Relaxed structures: I-42m Cu2ZnSiTe4(001) on Pnma Sb2Se3(100)

4 cells of Cu2ZnSiTe4(001) on 3 of Sb2Se3(100), with [100] along [001]; the film is strained by +0.6% and −2.3% in the plane and +1.1% along its normal. The learned potential PET-MAD placed the film on the substrate, for up to three pairs of terminations. DFT then relaxed up to 6 Å on each side of the interface, with the rest of the substrate held and the rest of the film rigid, and the same atoms of each slab alone.

The interface (32 Cu, 48 Sb, 72 Se, 16 Si, 64 Te and 16 Zn atoms), relaxed in r2SCAN+rVV10:
248
Lattice="0 11.6356 0 -11.9745 0 0 0 0 60.48" pbc="T T F"
Se -10.981 2.22 6.735
Se -6.989 2.22 6.735
Se -2.998 2.22 6.735
Sb -8.989 0.526 7.607
Sb -4.997 0.526 7.607
Sb -1.006 0.526 7.607
Se -8.986 5.281 7.552
Se -4.995 5.281 7.552
Se -1.004 5.281 7.552
Se -10.977 10.084 8.731
Se -6.986 10.084 8.731
Se -2.994 10.084 8.731
Sb -10.982 4.043 8.797
Sb -6.991 4.043 8.797
Sb -2.999 4.043 8.797
Sb -8.986 7.879 9.714
Sb -4.995 7.879 9.714
Sb -1.004 7.879 9.714
Se -8.983 1.492 9.985
Se -4.991 1.492 9.985
Se -1 1.492 9.985
Se -10.981 6.416 10.816
Se -6.989 6.416 10.816
Se -2.998 6.416 10.816
Sb -10.982 11.212 11.06
Sb -6.99 11.212 11.06
Sb -2.999 11.212 11.06
Se -8.981 9.385 11.885
Se -4.989 9.385 11.885
Se -0.998 9.385 11.885
Se -10.977 3.567 12.839
Se -6.985 3.567 12.839
Se -2.994 3.567 12.839
Sb -8.981 5.378 13.618
Sb -4.989 5.378 13.618
Sb -0.998 5.378 13.618
Se -8.981 0.633 13.831
Se -4.989 0.633 13.831
Se -0.998 0.633 13.831
Se -10.977 7.304 14.72
Se -6.985 7.304 14.72
Se -2.994 7.304 14.72
Sb -10.977 1.996 15.001
Sb -6.985 1.996 15.001
Sb -2.994 1.996 15.001
Sb -8.981 9.64 15.72
Sb -4.989 9.64 15.72
Sb -0.998 9.64 15.72
Se -8.981 4.331 16
Se -4.989 4.331 16
Se -0.998 4.331 16
Se -10.977 11.002 16.89
Se -6.985 11.002 16.89
Se -2.994 11.002 16.89
Sb -10.977 6.258 17.102
Sb -6.985 6.258 17.102
Sb -2.994 6.258 17.102
Se -8.981 8.068 17.881
Se -4.989 8.068 17.881
Se -0.998 8.068 17.881
Se -10.977 2.251 18.836
Se -6.985 2.251 18.836
Se -2.994 2.251 18.836
Sb -8.981 0.44 19.615
Sb -4.989 0.44 19.615
Sb -0.998 0.44 19.615
Se -8.981 5.184 19.827
Se -4.989 5.184 19.827
Se -0.998 5.184 19.827
Se -10.977 10.149 20.717
Se -6.985 10.149 20.717
Se -2.994 10.149 20.717
Sb -10.977 3.822 20.997
Sb -6.985 3.822 20.997
Sb -2.994 3.822 20.997
Sb -8.981 7.814 21.716
Sb -4.989 7.814 21.716
Sb -0.998 7.814 21.716
Se -8.981 1.487 21.997
Se -4.989 1.487 21.997
Se -0.998 1.487 21.997
Se -10.977 6.451 22.886
Se -6.985 6.451 22.886
Se -2.994 6.451 22.886
Sb -10.977 11.196 23.099
Sb -6.985 11.196 23.099
Sb -2.994 11.196 23.099
Se -8.981 9.385 23.878
Se -4.989 9.385 23.878
Se -0.998 9.385 23.878
Se -2.944 3.566 24.724
Se -10.895 3.568 24.846
Se -7.007 3.561 24.81
Sb -4.954 5.399 25.601
Sb -0.972 5.429 25.616
Sb -8.927 5.463 25.639
Se -4.986 0.672 25.787
Se -8.973 0.611 25.893
Se -0.918 0.607 25.906
Se -10.976 7.255 26.745
Se -6.902 7.263 26.721
Se -2.961 7.254 26.697
Sb -2.959 2.11 26.902
Sb -11.05 2.147 27.025
Sb -6.872 2.113 26.998
Sb -4.954 9.888 27.646
Sb -8.902 10.101 27.561
Se -4.929 4.194 27.91
Se -1.028 4.197 27.922
Sb -0.94 9.733 27.906
Se -8.897 4.333 28.003
Se -6.933 11.047 28.998
Se -3.025 11.181 29.025
Sb -10.946 6.124 29.097
Sb -6.934 6.256 29.129
Sb -3.052 6.392 29.185
Se -10.808 10.981 29.202
Se -4.93 8.226 29.766
Se -0.982 7.971 29.89
Se -8.96 7.712 30.019
Cu -3.648 11.107 31.33
Cu -9.998 10.921 31.497
Cu -9.311 5.975 31.712
Cu -3.659 5.462 32.007
Te -5.358 1.014 32.344
Te -1.928 3.828 32.423
Te -8.078 3.917 32.42
Te -11.449 1.038 32.52
Te -8.046 9.722 32.492
Te -5.513 6.893 32.632
Te -2.064 9.686 32.641
Te -11.399 6.901 32.714
Zn -3.718 2.409 33.914
Zn -9.718 2.451 33.968
Si -6.701 11.24 34.03
Si -6.757 5.269 34.134
Zn -9.638 8.335 34.105
Zn -3.734 8.291 34.119
Si -0.717 5.307 34.151
Si -0.753 11.206 34.151
Te -8.183 0.985 35.587
Te -2.232 0.999 35.638
Te -11.219 3.896 35.647
Te -5.225 3.88 35.602
Te -5.301 9.8 35.629
Te -8.169 6.746 35.662
Te -2.197 6.742 35.654
Te -11.253 9.776 35.662
Cu -6.726 2.447 37.077
Cu -0.738 2.447 37.077
Cu -9.72 5.356 37.067
Cu -3.732 5.356 37.067
Cu -6.726 8.265 37.077
Cu -0.738 8.265 37.077
Cu -9.72 11.174 37.067
Cu -3.732 11.174 37.067
Te -11.167 1.036 38.517
Te -5.18 1.036 38.517
Te -8.271 3.859 38.517
Te -2.283 3.859 38.517
Te -11.167 6.854 38.517
Te -5.18 6.854 38.517
Te -8.271 9.677 38.517
Te -2.283 9.677 38.517
Si -9.719 2.448 40.066
Si -3.732 2.448 40.066
Zn -6.725 5.356 40.066
Zn -0.738 5.356 40.066
Si -9.719 8.265 40.066
Si -3.732 8.265 40.066
Zn -6.725 11.174 40.066
Zn -0.738 11.174 40.066
Te -8.271 1.035 41.614
Te -2.283 1.035 41.614
Te -11.168 3.859 41.614
Te -5.18 3.859 41.614
Te -8.271 6.853 41.614
Te -2.283 6.853 41.614
Te -11.168 9.677 41.614
Te -5.18 9.677 41.614
Cu -6.726 2.447 43.055
Cu -0.739 2.447 43.055
Cu -9.719 5.356 43.064
Cu -3.732 5.356 43.064
Cu -6.726 8.265 43.055
Cu -0.739 8.265 43.055
Cu -9.719 11.174 43.064
Cu -3.732 11.174 43.064
Te -11.264 0.95 44.505
Te -5.277 0.95 44.505
Te -8.174 3.945 44.505
Te -2.187 3.945 44.505
Te -11.264 6.768 44.505
Te -5.277 6.768 44.505
Te -8.174 9.763 44.505
Te -2.187 9.763 44.505
Zn -9.719 2.448 46.053
Zn -3.731 2.448 46.053
Si -6.725 5.356 46.053
Si -0.738 5.356 46.053
Zn -9.719 8.265 46.053
Zn -3.731 8.265 46.053
Si -6.725 11.174 46.053
Si -0.738 11.174 46.053
Te -8.174 0.95 47.601
Te -2.187 0.95 47.601
Te -11.264 3.944 47.601
Te -5.277 3.944 47.601
Te -8.174 6.768 47.601
Te -2.187 6.768 47.601
Te -11.264 9.762 47.601
Te -5.277 9.762 47.601
Cu -9.72 5.356 49.042
Cu -3.732 5.356 49.042
Cu -9.72 11.174 49.042
Cu -3.732 11.174 49.042
Cu -6.726 2.447 49.051
Cu -0.738 2.447 49.051
Cu -6.726 8.265 49.051
Cu -0.738 8.265 49.051
Te -11.192 1.037 50.494
Te -5.205 1.037 50.494
Te -8.251 3.857 50.492
Te -2.264 3.857 50.492
Te -11.192 6.854 50.494
Te -5.205 6.854 50.494
Te -8.251 9.674 50.492
Te -2.264 9.674 50.492
Si -9.719 2.444 52.027
Si -3.732 2.444 52.027
Si -9.719 8.261 52.027
Si -3.732 8.261 52.027
Zn -6.726 5.349 52.109
Zn -0.739 5.349 52.109
Zn -6.726 11.167 52.109
Zn -0.739 11.167 52.109
Te -8.489 0.88 53.618
Te -2.502 0.88 53.618
Te -10.91 4.041 53.618
Te -4.923 4.041 53.618
Te -8.489 6.698 53.618
Te -2.502 6.698 53.618
Te -10.91 9.858 53.618
Te -4.923 9.858 53.618
Cu -6.736 2.496 53.715
Cu -0.749 2.496 53.715
Cu -6.736 8.313 53.715
Cu -0.749 8.313 53.715

The strained slab of I-42m Cu2ZnSiTe4(001) alone (32 Cu, 16 Si, 64 Te and 16 Zn atoms), relaxed in r2SCAN+rVV10:
128
Lattice="0 11.6356 0 -11.9745 0 0 0 0 34.56" pbc="T T F"
Cu -9.712 5.333 6.586
Cu -3.725 5.331 6.589
Cu -9.712 11.149 6.588
Cu -3.724 11.152 6.586
Te -11.485 1.094 6.715
Te -5.498 1.096 6.714
Te -7.931 3.761 6.713
Te -1.943 3.76 6.714
Te -11.486 6.913 6.714
Te -5.498 6.912 6.715
Te -7.93 9.578 6.714
Te -1.944 9.579 6.713
Zn -9.708 2.429 8.239
Zn -3.721 2.429 8.239
Zn -9.708 8.246 8.239
Zn -3.72 8.247 8.239
Si -6.716 5.337 8.321
Si -0.728 5.338 8.322
Si -6.715 11.155 8.321
Si -0.728 11.155 8.322
Te -8.188 0.929 9.857
Te -2.201 0.93 9.857
Te -11.231 3.926 9.857
Te -5.244 3.926 9.857
Te -8.188 6.747 9.857
Te -2.201 6.747 9.857
Te -11.231 9.744 9.857
Te -5.244 9.744 9.857
Cu -6.716 2.428 11.296
Cu -0.729 2.428 11.296
Cu -9.71 5.336 11.287
Cu -3.723 5.336 11.287
Cu -6.716 8.245 11.296
Cu -0.729 8.245 11.296
Cu -9.71 11.154 11.287
Cu -3.723 11.154 11.287
Te -11.158 1.016 12.737
Te -5.17 1.016 12.737
Te -8.261 3.84 12.737
Te -2.273 3.84 12.737
Te -11.158 6.834 12.737
Te -5.17 6.834 12.737
Te -8.261 9.657 12.737
Te -2.273 9.657 12.737
Si -9.709 2.428 14.285
Si -3.722 2.428 14.285
Zn -6.715 5.337 14.285
Zn -0.728 5.337 14.285
Si -9.709 8.246 14.285
Si -3.722 8.246 14.285
Zn -6.715 11.155 14.285
Zn -0.728 11.155 14.285
Te -8.261 1.016 15.833
Te -2.273 1.016 15.833
Te -11.158 3.839 15.833
Te -5.17 3.839 15.833
Te -8.261 6.833 15.833
Te -2.273 6.833 15.833
Te -11.158 9.657 15.833
Te -5.17 9.657 15.833
Cu -6.716 2.428 17.274
Cu -0.729 2.428 17.274
Cu -9.709 5.337 17.283
Cu -3.722 5.337 17.283
Cu -6.716 8.245 17.274
Cu -0.729 8.245 17.274
Cu -9.709 11.154 17.283
Cu -3.722 11.154 17.283
Te -11.254 0.931 18.724
Te -5.267 0.931 18.724
Te -8.164 3.925 18.724
Te -2.177 3.925 18.724
Te -11.254 6.748 18.724
Te -5.267 6.748 18.724
Te -8.164 9.743 18.724
Te -2.177 9.743 18.724
Zn -9.709 2.428 20.272
Zn -3.721 2.428 20.272
Si -6.715 5.337 20.272
Si -0.728 5.337 20.272
Zn -9.709 8.246 20.272
Zn -3.721 8.246 20.272
Si -6.715 11.155 20.272
Si -0.728 11.155 20.272
Te -8.164 0.93 21.82
Te -2.177 0.93 21.82
Te -11.254 3.925 21.82
Te -5.267 3.925 21.82
Te -8.164 6.748 21.82
Te -2.177 6.748 21.82
Te -11.254 9.742 21.82
Te -5.267 9.742 21.82
Cu -6.716 2.428 23.27
Cu -0.729 2.428 23.27
Cu -9.71 5.336 23.261
Cu -3.723 5.336 23.261
Cu -6.716 8.245 23.27
Cu -0.729 8.245 23.27
Cu -9.71 11.154 23.261
Cu -3.723 11.154 23.261
Te -11.182 1.017 24.713
Te -5.195 1.017 24.713
Te -8.241 3.837 24.711
Te -2.254 3.837 24.711
Te -11.182 6.835 24.713
Te -5.195 6.835 24.713
Te -8.241 9.655 24.711
Te -2.254 9.655 24.711
Si -9.709 2.424 26.246
Si -3.722 2.424 26.246
Si -9.709 8.242 26.246
Si -3.722 8.242 26.246
Zn -6.716 5.329 26.328
Zn -0.729 5.329 26.328
Zn -6.716 11.147 26.328
Zn -0.729 11.147 26.328
Te -8.479 0.861 27.837
Te -2.492 0.861 27.837
Te -10.9 4.021 27.837
Te -4.913 4.021 27.837
Te -8.479 6.678 27.837
Te -2.492 6.678 27.837
Te -10.9 9.839 27.837
Te -4.913 9.839 27.837
Cu -6.726 2.476 27.934
Cu -0.739 2.476 27.934
Cu -6.726 8.294 27.934
Cu -0.739 8.294 27.934
